Relaxed structures: amorphous SiO2/HfO2 with an oxide layer of 75% Ta and 25% Rb

Each slab has the added oxide between SiO2 below and HfO2 above. Learned potentials melted, quenched and relaxed it. DFT then relaxed only its middle, for up to 12 steps.

A slab (Hf24O112Rb2Si24Ta6), relaxed in r2SCAN:
168
Lattice="10.5 0 0 0 10.5 0 0 0 30" pbc="T T F"
O 7.008 1.477 5.456
O 7.602 4.289 5.489
O 7.91 9.407 5.542
O 3.692 1.853 5.656
O 8.846 6.849 5.715
O 3.615 4.779 5.757
O 2.352 7.379 5.832
O 5.194 10.15 5.86
O 0.074 8.82 6.065
Si 6.789 10.482 6.101
Si 7.038 2.917 6.226
O 2.514 9.981 6.158
Si 9.007 8.393 6.267
Si 3.836 0.393 6.41
Si 3.943 3.288 6.411
Si 7.943 5.652 6.362
Si 2.973 6.073 6.579
Si 1.629 8.667 6.553
O 6.534 6.389 6.674
O 5.534 3.272 6.767
O 1.665 5.462 7.33
O 8.116 2.613 7.392
O 2.869 3.189 7.64
O 4.109 6.675 7.585
O 8.678 5.124 7.726
O 6.96 10.434 7.721
O 0.127 3.354 7.944
O 8.649 8.45 7.866
O 3.984 0.674 8.016
Si 5.672 6.67 8.005
Si 1.584 4.051 8.108
Si 9.042 3.619 8.24
O 1.655 8.47 8.179
Si 7.398 9.168 8.642
O 6.181 8.06 8.701
O 5.913 5.393 8.973
Si 1.06 9.468 9.425
O 1.965 0.394 9.543
Si 3.562 0.492 9.559
O 10.098 9.909 9.623
O 1.68 4.44 9.688
O 8.864 3.393 9.82
O 7.674 9.527 10.155
O 4.088 9.621 10.289
Si 6.093 4.779 10.434
O 6.322 3.167 10.526
O 4.079 1.717 10.554
O 3.678 7.048 10.835
O 1.653 8.67 10.773
O 7.331 5.645 11.041
Si 0.979 4.574 11.12
O 10.157 5.554 11.223
Si 3.21 8.564 11.161
Si 7.802 0.066 11.332
Si 5.463 2.049 11.338
Si 9.274 2.837 11.275
O 4.725 4.784 11.303
O 6.345 0.726 11.371
O 8.887 1.294 11.501
O 0.384 3.079 11.517
Si 8.674 5.438 11.908
Si 3.661 5.826 11.877
O 2.193 5.105 12.076
O 8.537 3.843 12.358
Rb 0.973 0.293 12.511
O 7.966 9.688 12.685
O 3.311 8.814 12.769
O 5.349 2.354 12.981
O 8.55 6.609 13.035
O 4.168 6.302 13.321
Si 7.169 9.644 14.091
O 0.008 4.397 14.21
O 5.722 8.979 14.2
Si 8.906 7.3 14.441
Hf 4.045 7.943 14.392
O 5.675 4.408 14.512
O 7.112 0.706 14.621
Ta 6.353 2.458 14.63
O 10.479 7.594 14.589
Rb 2.778 3.95 14.669
O 8.139 8.629 14.937
O 2.375 1.273 15.278
O 7.865 3.491 15.359
O 2.562 9.027 15.405
O 8.316 6.114 15.482
O 2.631 6.617 15.459
Ta 9.691 4.318 15.736
Ta 6.534 5.358 15.806
Ta 1.231 7.606 16.039
O 5.329 2.345 16.154
O 5.306 6.684 16.157
O 10.459 2.827 16.521
Ta 2.446 0.141 16.587
O 0.12 5.895 16.56
O 0.657 9.527 16.652
O 4.3 9.902 16.966
O 6.414 4.644 17.555
O 3.458 1.416 18.029
O 1.377 7.51 18.045
O 1.149 0.9 18.145
Hf 5.088 2.603 18.196
O 9.107 4.396 18.231
O 6.428 7.987 18.21
O 3.996 4.416 18.288
O 6.11 0.734 18.372
O 9.087 0.842 18.355
O 1.159 4.319 18.425
O 3.951 7.824 18.417
O 9.3 7.887 18.362
Hf 10.445 2.619 18.541
Hf 5.128 6.18 18.471
Ta 5.228 9.472 18.547
Hf 10.345 9.706 18.526
Hf 0.002 6.03 18.636
O 6.633 2.791 19.588
Hf 7.679 0.892 19.78
Hf 2.529 0.967 19.796
Hf 2.6 4.321 19.811
Hf 7.841 4.385 19.788
O 6.644 6.058 19.818
Hf 2.516 7.794 19.802
Hf 7.847 7.889 19.774
O 1.432 9.56 19.825
O 1.368 2.559 20.108
O 6.676 9.582 20.07
O 4.002 9.751 20.095
O 3.959 2.586 20.21
O 9.124 2.654 20.236
O 1.412 6.121 20.151
O 3.958 6.093 20.23
O 9.164 6.099 20.259
O 9.158 9.622 20.275
O 2.797 0.881 21.904
O 8.047 0.864 21.903
O 2.798 4.375 21.897
O 8.047 4.365 21.898
O 2.797 7.884 21.9
O 8.047 7.868 21.901
O 0.077 0.875 22.099
O 5.327 0.873 22.096
O 0.076 4.372 22.099
O 5.326 4.372 22.093
O 0.074 7.877 22.1
O 5.326 7.876 22.095
Hf 4.211 2.623 22.382
Hf 9.462 2.622 22.384
Hf 4.215 6.124 22.378
Hf 9.464 6.121 22.384
Hf 4.21 9.625 22.386
Hf 9.46 9.624 22.387
Hf 1.547 0.877 23.49
Hf 6.796 0.868 23.487
Hf 1.552 4.375 23.485
Hf 6.799 4.367 23.483
Hf 1.549 7.878 23.487
Hf 6.798 7.868 23.486
O 0.402 2.627 23.915
O 2.845 2.631 23.859
O 5.65 2.621 23.91
O 8.091 2.616 23.856
O 0.407 6.127 23.91
O 2.848 6.128 23.851
O 5.654 6.121 23.907
O 8.096 6.112 23.856
O 0.4 9.629 23.916
O 2.843 9.629 23.86
O 5.649 9.62 23.914
O 8.091 9.613 23.861

A slab (Hf24O112Rb2Si24Ta6), relaxed in r2SCAN:
168
Lattice="10.5 0 0 0 10.5 0 0 0 30" pbc="T T F"
O 0.666 5.363 5.299
O 9.705 2.914 5.381
O 4.953 0.424 5.74
O 2.442 7.147 5.669
O 10.183 0.298 5.808
O 7.594 1.298 5.819
O 0.193 8.203 5.906
O 2.316 9.972 5.906
Si 10.303 4.247 6.115
O 4.221 5.457 6.147
Si 0.956 6.766 6.123
Si 9.18 1.547 6.158
O 5.508 2.968 6.275
Si 6.073 1.426 6.422
O 6.653 5.391 6.413
O 4.506 8.368 6.368
Si 0.749 9.684 6.371
Si 3.874 9.891 6.443
O 9.153 5.271 6.574
Si 3.725 6.947 6.605
Si 5.353 4.503 6.792
O 0.578 3.699 7.436
Si 7.882 5.614 7.418
O 0.909 6.389 7.722
O 9.308 1.839 7.756
O 6.154 0.969 7.988
O 0.769 9.697 8.005
O 3.804 10.355 8.007
O 7.91 7.113 8.069
O 3.369 6.848 8.201
O 5.13 4.514 8.413
Si 10.492 2.656 8.532
O 7.689 4.542 8.639
O 1.204 1.643 8.909
Si 2.011 6.292 8.908
Si 4.909 0.551 8.956
Si 0.985 0.086 9.331
Si 6.314 4.751 9.499
O 4.391 1.931 9.636
O 2.246 4.826 9.628
Si 7.754 7.175 9.675
O 9.874 3.349 9.853
O 6.425 6.282 10.061
O 1.53 7.239 10.134
O 5.288 10.094 10.206
O 10.14 0.081 10.261
O 9.077 6.464 10.299
O 7.681 8.649 10.326
O 2.187 10.088 10.294
O 6.132 3.716 10.702
Si 4.936 2.654 10.983
Si 2.416 4.403 11.213
Si 10.008 3.418 11.468
O 3.668 3.46 11.557
Si 1.634 7.045 11.75
Si 10.02 0.43 11.843
O 1.078 3.672 11.759
Si 5.251 10.451 11.81
O 5.614 1.539 11.95
Si 9.228 6.269 11.9
Si 7.762 8.829 11.944
Si 2.282 9.917 11.917
O 2.609 5.789 12.037
O 9.564 1.978 12.092
O 9.114 4.639 12.133
O 0.177 6.745 12.379
O 2.187 8.386 12.391
O 8.907 9.891 12.422
O 3.747 10.371 12.384
O 0.99 0.219 12.519
O 8.11 7.318 12.532
O 6.354 9.447 12.472
Rb 7.116 4.702 15.117
O 5.119 10.15 15.106
O 3.751 2.084 15.213
Rb 7.707 9.449 15.422
O 8.801 6.969 15.525
O 4.341 4.777 15.912
O 1.296 7.235 15.926
O 1.193 2.85 16.133
O 0.916 10.24 16.226
O 6.245 2.176 16.313
Ta 4.702 0.796 16.36
Ta 3.044 3.349 16.452
O 8.857 1.467 16.587
O 3.899 7.619 16.614
Ta 10.148 6.851 16.707
Ta 0.23 1.334 16.76
Hf 2.105 8.534 17.276
Ta 4.383 6.027 17.381
O 10.188 5.167 17.49
O 3.413 10.177 17.526
O 2.769 4.887 17.743
O 6.248 5.763 17.652
O 6.099 0.236 17.75
O 3.619 2.278 17.77
Ta 7.28 1.964 17.884
O 10.365 8.312 17.903
O 8.229 3.533 18.544
O 0.305 1.155 18.575
O 2.545 7.252 18.839
O 5.867 2.844 18.991
O 8.136 0.698 19.16
O 1.247 3.457 19.325
O 4.96 8.606 19.294
O 8.213 8.631 19.305
Hf 9.944 4.444 19.389
O 4.567 5.558 19.443
O 1.507 9.459 19.384
Hf 6.649 4.797 19.512
Hf 6.587 9.814 19.529
Hf 9.913 9.955 19.509
Hf 3.453 10.167 19.633
Hf 2.517 5.028 19.789
O 8.49 5.761 19.836
O 0.683 5.949 20.118
O 5.255 0.558 20.4
O 2.871 1.307 20.53
Hf 1.489 7.722 20.7
Hf 4.793 2.458 20.826
Hf 1.006 2.108 20.892
O 6.443 6.327 20.942
Hf 4.71 7.301 20.868
Hf 8.177 7.421 20.909
O 10.302 0.584 21.045
O 10.069 8.459 21.103
O 3.178 3.695 21.213
O 10.108 3.57 21.262
O 6.319 3.711 21.265
O 2.967 6.391 21.286
O 6.626 8.82 21.335
O 3.203 8.923 21.259
O 1.322 2.425 22.95
O 4.825 2.423 22.945
O 8.323 2.427 22.944
O 1.33 7.676 22.931
O 4.825 7.674 22.942
O 8.324 7.676 22.935
O 1.33 4.95 23.134
O 4.827 4.95 23.135
O 8.328 4.954 23.133
O 1.328 10.205 23.128
O 4.829 10.201 23.141
O 8.326 10.204 23.136
Hf 3.078 3.835 23.428
Hf 6.577 3.837 23.424
Hf 10.076 3.839 23.429
Hf 3.077 9.088 23.42
Hf 6.578 9.088 23.426
Hf 10.077 9.091 23.414
Hf 1.326 1.17 24.529
Hf 4.828 1.173 24.53
Hf 8.327 1.175 24.528
Hf 1.33 6.427 24.518
Hf 4.829 6.421 24.525
Hf 8.328 6.426 24.52
O 3.073 0.025 24.949
O 10.079 0.027 24.946
O 3.077 2.467 24.904
O 6.575 2.468 24.899
O 10.07 2.471 24.906
O 3.08 5.277 24.95
O 6.578 5.275 24.948
O 10.079 5.282 24.948
O 3.072 7.719 24.895
O 6.58 7.716 24.898
O 10.078 7.722 24.885
O 6.58 0.025 24.956

A slab (Hf24O112Rb2Si24Ta6), relaxed in r2SCAN:
168
Lattice="10.5 0 0 0 10.5 0 0 0 30" pbc="T T F"
O 9.567 7.525 5.297
O 6.724 8.22 5.276
O 1.742 6.793 5.753
O 4.538 7.1 5.797
Si 8.147 7.855 6.065
Si 5.357 8.448 6.214
Si 0.199 6.823 6.275
O 7.968 3.675 6.445
O 10.166 5.298 6.525
Si 3.17 6.574 6.525
O 4.016 9.436 6.556
O 6.979 1.038 6.738
O 5.403 3.307 6.726
O 3.407 5.007 6.777
O 8.493 9.266 6.847
O 7.877 6.436 6.91
Si 6.842 2.643 7.074
Si 8.683 5.002 7.131
O 6.141 8.973 7.571
Si 7.304 10.127 7.559
Si 4.506 4.257 7.692
O 0.11 7.643 7.677
O 3.148 7.397 7.93
Si 3.329 9.028 8.004
O 1.824 9.548 8.254
O 5.345 5.358 8.606
O 6.963 2.756 8.683
O 3.683 3.305 8.703
O 8.854 4.557 8.704
Si 0.592 8.653 8.841
O 7.638 0.006 9.085
O 9.391 1.949 9.331
O 4.172 9.455 9.32
O 10.077 9.801 9.324
Si 8.361 3.211 9.454
Si 9.043 0.42 9.843
O 6.537 8.338 10.079
Si 5.215 5.652 10.205
O 0.909 7.711 10.152
Si 3.782 3.026 10.307
Si 4.979 8.591 10.396
O 8.892 7.334 10.476
O 4.397 7.049 10.573
O 4.486 1.652 10.787
O 6.702 5.845 10.789
O 2.288 2.908 10.894
O 4.483 4.386 10.916
O 8.32 3.626 11.023
Si 7.387 7.307 10.984
O 10.448 5.326 11.092
Si 10.336 6.961 11.133
O 9.016 0.488 11.469
O 4.852 9.56 11.668
Si 5.105 0.661 11.928
O 6.652 1.056 11.935
Si 9.597 4.179 11.884
O 0.052 2.907 12.087
Si 1.577 2.505 12.269
O 7.19 7.709 12.516
Si 8.036 0.854 12.75
O 10.379 7.376 12.677
O 1.656 0.999 12.942
O 4.539 0.788 13.416
O 9.205 4.745 13.36
Rb 3.666 6.633 13.353
O 2.299 3.161 13.624
O 7.982 10.009 13.664
O 8.262 2.123 13.754
Si 7.287 8.563 13.887
O 6.465 4.445 14.239
Si 2.024 1.686 14.416
Hf 9.998 6.479 14.447
O 5.75 8.834 14.372
O 2.926 8.893 14.705
O 8.211 7.639 14.843
Ta 7.915 3.742 14.895
O 1.413 6.484 14.915
Ta 4.313 10.04 14.922
O 3.145 1.125 15.408
O 0.745 1.914 15.357
Rb 4.143 3.938 15.527
O 8.841 5.248 15.761
O 5.647 0.515 16.285
O 10.23 7.462 16.288
O 9.033 0.529 16.382
O 3.473 6.849 16.418
Ta 1.74 7.816 16.371
O 1.082 9.721 16.364
O 7.184 3.222 16.645
Ta 0.292 0.832 16.878
O 6.737 8.348 16.852
O 4.042 9.334 16.937
Hf 8.37 7.006 17.027
Hf 7.55 10.182 17.37
Si 4.742 0.136 17.635
O 10.42 2.905 17.65
Hf 5.029 7.368 17.555
O 6.635 5.872 17.65
O 4.559 3.545 18.178
O 1.553 7.534 18.236
O 8.725 8.74 18.236
Hf 6.517 3.961 18.364
O 0.946 0.641 18.633
O 3.854 0.993 18.617
O 9.235 5.835 18.585
O 6.023 10.49 18.664
O 1.524 4.919 18.938
O 4.376 5.905 18.919
O 8.455 0.65 19.036
Ta 10.185 4.028 19.057
O 4.997 8.329 19.236
Ta 3.261 4.248 19.396
O 8.275 3.675 19.454
O 6.246 2.465 20.043
O 2.724 2.687 20.239
Hf 1.245 6.88 20.177
Hf 8.68 9.307 20.193
Hf 5.036 0.863 20.35
O 10.32 2.605 20.368
Hf 1.448 1.095 20.479
Hf 8.376 6.23 20.534
O 10.028 7.843 20.517
O 7.322 7.883 20.488
Hf 8.245 1.865 20.556
Hf 4.722 6.971 20.607
O 2.893 7.691 20.771
O 10.259 5.271 20.912
O 6.606 5.362 20.897
O 3.189 0.138 21.022
O 6.91 0.109 21.044
O 10.117 0.075 21.043
O 3.413 5.161 21.024
O 1.452 1.256 22.641
O 4.963 1.257 22.638
O 8.456 1.263 22.638
O 1.46 6.505 22.633
O 4.955 6.508 22.635
O 8.455 6.511 22.633
O 1.457 3.976 22.829
O 4.956 3.978 22.825
O 8.456 3.983 22.833
O 1.454 9.228 22.83
O 4.956 9.23 22.834
O 8.455 9.233 22.829
Hf 3.206 5.094 23.116
Hf 6.705 5.097 23.115
Hf 10.208 5.095 23.116
Hf 3.205 10.342 23.121
Hf 6.706 10.348 23.123
Hf 10.205 10.348 23.122
Hf 1.455 2.509 24.224
Hf 4.957 2.511 24.22
Hf 8.456 2.51 24.224
Hf 1.455 7.756 24.219
Hf 4.955 7.757 24.222
Hf 8.455 7.761 24.217
O 3.208 1.214 24.59
O 6.71 1.216 24.598
O 10.203 1.215 24.599
O 3.207 3.656 24.646
O 6.703 3.659 24.645
O 10.207 3.658 24.647
O 3.206 6.462 24.591
O 6.705 6.465 24.59
O 10.208 6.464 24.587
O 3.202 8.904 24.649
O 6.706 8.906 24.648
O 10.204 8.905 24.646

A slab (Hf24O112Rb2Si24Ta6), relaxed in r2SCAN:
168
Lattice="10.5 0 0 0 10.5 0 0 0 30" pbc="T T F"
O 8.241 4.316 5.324
O 0.232 5.026 5.443
O 5.349 4.508 5.456
O 10.277 2.437 5.845
O 2.716 5.594 5.857
O 0.695 7.567 5.913
Si 9.689 3.949 6.029
Si 6.854 4.629 6.138
O 0.072 10.287 6.092
O 8.18 1.117 6.286
Si 1.188 6.043 6.261
O 2.595 9.152 6.272
Si 3.985 4.705 6.382
O 5.634 1.477 6.505
Si 9.772 1.103 6.644
O 3.477 3.138 6.621
O 6.851 6.189 6.648
Si 0.996 9.025 6.58
O 5.046 8.304 7.085
Si 7.044 1.832 7.2
Si 4.295 1.884 7.318
O 6.988 3.467 7.29
Si 3.743 9.258 7.422
O 3.729 0.395 7.635
O 4.532 5.652 7.632
Si 5.669 6.847 7.588
O 9.613 4.097 7.657
O 0.929 5.877 7.872
O 0.747 9.041 8.191
O 9.845 1.242 8.295
O 7.288 1.22 8.697
O 4.702 2.615 8.702
Si 10.188 5.199 8.695
O 3.22 8.6 8.815
O 8.946 6.193 8.979
O 6.398 7.083 9.013
Si 8.723 0.922 9.436
Si 1.701 8.437 9.37
Si 7.574 6.29 9.82
O 2.961 4.466 9.887
O 1.776 6.957 9.96
Si 3.951 3.168 10.081
O 0.382 4.796 10.103
O 9.003 9.916 10.062
O 6.91 4.878 10.209
Si 1.83 5.451 10.545
O 1.116 9.313 10.602
O 8.844 1.924 10.719
O 3.115 1.983 10.832
O 5.039 3.593 11.187
O 8.025 6.906 11.213
Si 10.107 9.482 11.223
Si 5.923 4.921 11.523
O 0.728 2.528 11.708
O 5.148 6.341 11.802
Si 9.845 1.774 12
O 2.038 5.786 12.122
O 10.235 0.227 12.218
Si 2.239 2.197 12.215
O 9.822 8.243 12.215
Si 8.682 7.166 12.67
Rb 2.951 8.671 12.687
Rb 6.317 1.754 12.977
O 2.669 3.53 12.986
O 6.631 4.778 12.951
O 2.403 0.988 13.248
O 9.16 2.127 13.4
Si 2.486 5.036 13.518
O 7.394 7.685 13.498
O 9.399 6.039 13.597
Ta 5.812 6.593 13.746
O 3.95 5.437 14.106
O 4.542 0.114 14.392
O 4.878 8.027 14.491
O 1.335 5.349 14.636
Ta 3.098 1.034 15.173
Ta 9.866 1.743 15.189
O 3.82 2.721 15.205
O 9.683 10.373 15.241
O 6.61 3.104 15.302
O 9.457 3.765 15.313
Ta 10.036 5.64 15.397
O 6.251 5.796 15.353
O 1.164 1.834 15.519
Hf 4.939 4.294 15.702
O 9.639 7.428 15.929
Hf 5.217 9.403 15.954
O 2.37 9.851 15.962
O 7.13 9.425 16.189
O 8.651 1.832 16.671
Ta 7.741 3.545 16.703
Hf 9.013 9.178 16.662
O 3.414 4.977 16.842
O 2.098 7.486 16.81
O 4.319 0.677 16.904
O 8.641 5.253 16.911
O 0.664 5.382 17.265
Si 2.209 5.953 17.305
Si 2.001 9.039 17.31
O 4.734 8.184 17.427
O 5.926 4.058 17.53
O 0.447 9.387 17.747
O 2.889 9.456 18.645
O 8.349 3.397 18.662
O 8.634 9.738 18.685
O 3.026 2.816 18.771
O 2.814 6.065 18.819
Hf 4.147 1.011 18.922
Hf 9.517 5.057 18.896
Hf 4.421 4.447 19.097
O 8.348 6.566 19.136
O 5.286 6.35 19.157
Ta 4.563 8.177 19.325
O 5.687 2.152 19.392
O 5.438 9.974 19.395
Hf 10.41 9.565 19.774
O 0.665 7.717 19.938
O 0.675 4.541 20.039
O 0.636 0.988 20.065
Hf 7.337 9.775 20.328
Hf 1.804 2.579 20.407
Hf 7.293 2.886 20.355
Hf 6.938 6.207 20.436
O 5.942 4.425 20.495
Hf 1.793 6.253 20.516
O 6.156 8.082 20.613
O 8.165 1.085 20.811
O 3.303 1.254 20.809
O 3.248 4.547 20.846
O 8.499 4.622 20.843
O 3.367 7.786 20.776
O 8.842 8.575 20.893
O 2.094 2.866 22.498
O 7.343 2.859 22.498
O 2.093 6.361 22.497
O 7.342 6.363 22.497
O 2.092 9.859 22.496
O 7.342 9.862 22.499
O 4.621 2.861 22.696
O 9.873 2.86 22.694
O 4.621 6.362 22.693
O 9.871 6.356 22.695
O 4.622 9.861 22.695
O 9.869 9.859 22.694
Hf 3.51 1.11 22.979
Hf 8.758 1.111 22.98
Hf 3.508 4.611 22.981
Hf 8.758 4.608 22.981
Hf 3.508 8.112 22.98
Hf 8.757 8.108 22.98
Hf 0.846 2.86 24.084
Hf 6.095 2.86 24.085
Hf 0.845 6.357 24.084
Hf 6.094 6.361 24.083
Hf 0.844 9.858 24.081
Hf 6.096 9.861 24.085
O 2.142 1.112 24.449
O 4.95 1.11 24.509
O 7.392 1.113 24.456
O 10.2 1.11 24.507
O 2.141 4.613 24.456
O 4.948 4.612 24.508
O 7.389 4.611 24.453
O 10.199 4.608 24.51
O 2.142 8.11 24.455
O 4.951 8.113 24.507
O 7.393 8.111 24.456
O 10.201 8.108 24.504

A slab (Hf24O112Rb2Si24Ta6), relaxed in r2SCAN:
168
Lattice="10.5 0 0 0 10.5 0 0 0 30" pbc="T T F"
O 6.974 1.133 5.377
O 1.548 0.157 5.602
O 4.211 0.313 5.558
O 9.504 0.503 5.567
O 8.792 3.213 5.567
Si 8.408 1.641 5.966
O 10.424 8.464 6.095
Si 5.689 0.572 6.228
O 9.564 5.928 6.215
Si 2.854 0.858 6.274
O 3.076 2.492 6.349
Si 0.152 10.073 6.261
Si 8.686 4.574 6.512
O 7.142 5.053 6.494
O 6.045 9.573 6.722
Si 9.586 7.378 6.992
O 4.683 4.481 7.111
O 8.088 7.968 7.092
O 5.433 1.809 7.265
Si 4.251 2.934 7.41
O 8.391 1.663 7.601
Si 5.97 5.375 7.558
O 5.741 6.997 7.637
Si 6.633 8.383 7.635
O 2.651 0.529 7.884
O 0.504 2.255 7.939
O 0.215 10.229 7.896
O 9.149 4.119 8.006
Si 9.465 2.589 8.403
Si 1.196 0.878 8.518
O 10.138 7.206 8.526
O 3.826 2.789 8.95
O 6.43 4.784 8.994
O 6.766 9.087 9.077
O 3.461 5.725 9.648
O 9.219 2.113 9.912
O 1.832 7.687 9.938
Si 0.346 6.999 9.955
O 1.115 0.996 10.126
Si 3.746 4.132 10.06
Rb 6.45 1.517 10.187
O 0.486 5.397 10.282
O 4.407 8.461 10.252
Si 6.042 8.124 10.363
Si 3.309 7.178 10.461
Si 6.552 5.087 10.65
O 5.704 6.554 10.674
O 8.006 6.051 10.827
O 2.454 3.695 10.905
O 5.093 4.119 10.912
Si 10.382 1.679 10.966
O 9.903 7.755 11.056
Si 1.074 4.376 11.406
O 7.196 8.475 11.485
O 7.337 3.925 11.645
O 0.188 3.054 11.727
Si 8.437 7.345 11.68
O 9.769 0.556 11.939
O 3.099 7.052 12.09
O 1.256 5.183 12.756
Si 7.053 3.655 13.22
O 8.649 7.217 13.292
Si 10.448 0.202 13.369
O 1.447 0.849 13.389
Rb 4.712 0.236 13.592
O 6.8 2.081 13.565
O 5.829 4.681 13.553
Ta 2.231 6.543 13.72
O 10.298 9.172 13.724
O 8.219 3.849 14.366
O 3.372 5.25 14.449
Si 9.706 7.803 14.396
O 9.711 1.102 14.507
O 0.525 6.876 14.534
Si 4.995 5.317 14.753
O 3.025 7.939 14.808
O 5.357 6.865 14.95
Ta 1.622 1.903 15.043
O 3.399 2.449 14.957
O 0.501 3.392 15.147
Ta 8.222 2.039 15.177
O 7.174 0.615 15.748
Si 4.355 7.889 15.777
O 9.063 8.067 15.852
O 4.967 9.368 15.877
O 1.478 0.351 16.067
O 5.16 4.405 16.086
Ta 3.906 3.168 16.825
O 8.825 2.518 16.884
Hf 0.136 4.301 16.924
O 2.021 2.616 17.105
O 9.252 5.678 17.119
O 6.725 7.804 17.087
O 1.567 5.622 17.155
O 3.998 7.203 17.217
Hf 6.484 9.857 17.17
O 4.862 1.7 17.264
Ta 8.607 7.384 17.651
Hf 1.866 0.585 18.019
Hf 1.951 7.148 18.411
O 2.439 9.227 18.374
O 8.085 9.195 18.5
O 3.955 3.821 18.619
O 10.367 7.898 18.598
O 6.957 0.908 18.707
O 10.344 3.44 18.715
O 5.218 9.338 18.676
O 0.125 0.56 18.872
O 7.341 6.32 18.881
Hf 5.454 7.23 18.875
Hf 8.77 2.012 19.095
O 7.08 3.409 19.09
O 3.324 0.983 19.402
Hf 5.25 1.968 19.403
O 3.588 6.812 19.594
O 1.488 5.818 19.895
Hf 10.298 9.431 20.197
Ta 7.32 4.836 20.347
Hf 3.738 9.64 20.251
Hf 7.118 9.857 20.326
Hf 0.153 4.482 20.428
Hf 3.522 4.807 20.402
O 5.554 5.661 20.364
O 8.794 0.516 20.497
O 8.98 5.662 20.577
O 5.393 0.488 20.735
O 8.84 3.18 20.806
O 1.917 3.466 20.849
O 5.453 8.365 20.782
O 1.764 8.833 20.762
O 5.083 3.271 20.871
O 8.708 8.483 20.869
O 0.078 4.443 22.461
O 3.57 4.443 22.458
O 7.081 4.441 22.46
O 0.076 9.691 22.453
O 3.573 9.691 22.453
O 7.082 9.691 22.454
O 7.078 1.913 22.65
O 7.074 7.161 22.649
O 0.074 1.915 22.655
O 3.572 1.914 22.652
O 0.073 7.162 22.653
O 3.576 7.163 22.653
Hf 1.823 3.03 22.944
Hf 5.325 3.028 22.937
Hf 8.826 3.032 22.942
Hf 1.823 8.277 22.935
Hf 5.326 8.278 22.938
Hf 8.825 8.279 22.935
Hf 0.074 0.439 24.041
Hf 3.573 0.439 24.039
Hf 7.077 0.442 24.039
Hf 0.074 5.692 24.046
Hf 3.573 5.691 24.044
Hf 7.074 5.694 24.043
O 1.826 4.396 24.42
O 5.321 4.396 24.408
O 8.829 4.397 24.419
O 1.827 9.642 24.409
O 5.326 9.646 24.408
O 8.828 9.646 24.411
O 1.823 1.585 24.47
O 5.325 1.587 24.462
O 8.824 1.589 24.469
O 1.823 6.839 24.467
O 5.326 6.839 24.47
O 8.82 6.84 24.467
